Relaxed structures from a DFT study of the ligand transfer O* + Hacnac → O-H* + acnac* (acnac = 4-iminopent-2-en-2-olate), which hands acnac to a top Mo atom (originally bonded to 6 O) on bare α-MoO3(010)

They can include metastable forms and reference structures, such as a clean host or a free molecule. Learned potentials proposed many of the starting structures, and made any amorphous part.

A slab (C5H9Mo18NO55), relaxed in r2SCAN+rVV10 with the first 27 atoms held:
88
Lattice="11.0355 0 0 0 11.7096 0 0 0 22.5" pbc="T T F"
O 2.753 3.767 6
O 6.432 3.767 6
O 10.111 3.767 6
O 2.753 7.671 6
O 6.432 7.671 6
O 10.111 7.671 6
O 2.753 11.574 6
O 6.432 11.574 6
O 10.111 11.574 6
Mo 2.754 3.602 7.657
Mo 6.432 3.602 7.657
Mo 10.111 3.602 7.657
Mo 2.754 7.505 7.657
Mo 6.432 7.505 7.657
Mo 10.111 7.505 7.657
Mo 2.754 11.409 7.657
Mo 6.432 11.409 7.657
Mo 10.111 11.409 7.657
O 2.754 1.868 7.876
O 6.432 1.868 7.876
O 10.111 1.868 7.876
O 2.754 5.771 7.876
O 6.432 5.771 7.876
O 10.111 5.771 7.876
O 2.754 9.674 7.876
O 6.432 9.674 7.876
O 10.111 9.674 7.876
O 0.915 3.897 8.177
O 4.595 3.893 8.185
O 8.27 3.896 8.189
O 0.913 7.797 8.184
O 4.594 7.796 8.18
O 8.272 7.794 8.187
O 0.91 11.7 8.181
O 4.593 11.701 8.173
O 8.273 11.697 8.183
O 2.751 3.896 10.045
O 10.116 3.893 10.025
O 2.753 7.794 10.038
O 6.433 7.794 10.046
O 10.111 7.802 10.05
O 2.757 11.702 10.013
O 6.422 11.704 10.025
O 6.437 3.892 10.064
O 10.11 11.697 10.078
O 0.914 2.021 10.29
O 4.589 2.015 10.316
O 8.281 2.004 10.284
O 0.91 5.912 10.325
O 4.593 5.907 10.32
O 8.276 5.9 10.343
O 0.92 9.823 10.325
O 4.59 9.815 10.313
O 8.266 9.823 10.332
Mo 0.92 0.283 10.553
Mo 4.586 0.271 10.556
Mo 8.256 0.266 10.563
Mo 0.915 4.173 10.558
Mo 4.593 4.167 10.573
Mo 8.279 4.158 10.562
Mo 0.916 8.084 10.567
Mo 4.593 8.076 10.565
Mo 8.272 8.08 10.573
O 4.574 0.121 12.217
O 0.993 0.165 12.214
O 8.165 0.172 12.226
O 0.894 4.012 12.225
O 4.581 4.029 12.236
O 8.328 3.978 12.228
O 0.935 7.93 12.228
O 4.583 7.937 12.228
O 8.266 7.926 12.232
H 9.679 0.762 13.712
H 9.653 2.535 13.76
N 10.055 1.654 14.039
O 10.197 10.716 13.998
H 1.781 9.517 14.583
H 1.327 3.258 14.66
C 0.114 10.82 14.786
C 0.032 1.596 14.899
H 0.278 8.704 15.026
C 0.881 9.592 15.201
C 0.566 0.377 15.295
C 0.601 2.887 15.386
H 10.861 3.647 15.491
H 1.397 0.395 15.988
H 1.202 9.643 16.242
H 1.108 2.755 16.339

A slab (C5H9Mo18NO55), relaxed in r2SCAN+rVV10 with the first 27 atoms held:
88
Lattice="11.0355 0 0 0 11.7096 0 0 0 22.5" pbc="T T F"
O 2.753 3.767 6
O 6.432 3.767 6
O 10.111 3.767 6
O 2.753 7.671 6
O 6.432 7.671 6
O 10.111 7.671 6
O 2.753 11.574 6
O 6.432 11.574 6
O 10.111 11.574 6
Mo 2.754 3.602 7.657
Mo 6.432 3.602 7.657
Mo 10.111 3.602 7.657
Mo 2.754 7.505 7.657
Mo 6.432 7.505 7.657
Mo 10.111 7.505 7.657
Mo 2.754 11.409 7.657
Mo 6.432 11.409 7.657
Mo 10.111 11.409 7.657
O 2.754 1.868 7.876
O 6.432 1.868 7.876
O 10.111 1.868 7.876
O 2.754 5.771 7.876
O 6.432 5.771 7.876
O 10.111 5.771 7.876
O 2.754 9.674 7.876
O 6.432 9.674 7.876
O 10.111 9.674 7.876
O 0.913 3.894 8.184
O 4.594 3.892 8.181
O 8.271 3.894 8.191
O 0.914 7.795 8.183
O 4.593 7.795 8.18
O 8.272 7.794 8.183
O 0.912 11.698 8.182
O 4.594 11.7 8.175
O 8.273 11.699 8.185
O 2.754 3.899 10.039
O 6.437 3.897 10.041
O 10.105 3.895 10.036
O 2.752 7.799 10.041
O 6.434 7.8 10.041
O 10.11 7.803 10.042
O 2.758 11.707 10.02
O 6.429 11.703 10.032
O 10.109 11.705 10.066
O 0.91 2.008 10.293
O 4.597 2.009 10.314
O 8.27 2.005 10.315
O 0.91 5.904 10.328
O 4.596 5.908 10.322
O 8.274 5.905 10.33
O 0.917 9.818 10.327
O 4.593 9.813 10.318
O 8.269 9.821 10.325
Mo 0.921 0.264 10.557
Mo 4.591 0.262 10.559
Mo 8.265 0.26 10.566
Mo 0.915 4.157 10.555
Mo 4.592 4.162 10.565
Mo 8.271 4.164 10.555
Mo 0.914 8.071 10.568
Mo 4.592 8.068 10.566
Mo 8.271 8.076 10.566
O 4.576 0.126 12.224
O 8.219 0.136 12.233
O 0.992 0.154 12.222
O 0.915 3.998 12.221
O 4.591 4.021 12.229
O 8.274 4.006 12.23
O 0.918 7.928 12.231
O 4.587 7.932 12.229
O 8.272 7.925 12.227
H 8.731 2.687 13.831
H 9.219 0.998 14.083
N 9.368 2.002 14.21
H 10.158 4.441 14.313
H 2.251 11.089 14.649
O 10.213 11.232 14.566
C 10.503 2.377 14.779
C 0.237 0.003 14.982
C 10.717 3.833 15.024
H 0.735 4.091 14.958
H 1.143 9.788 15.146
C 0.415 1.428 15.166
C 1.412 10.83 15.301
H 1.344 1.789 15.586
H 10.367 4.078 16.03
H 1.745 10.984 16.33
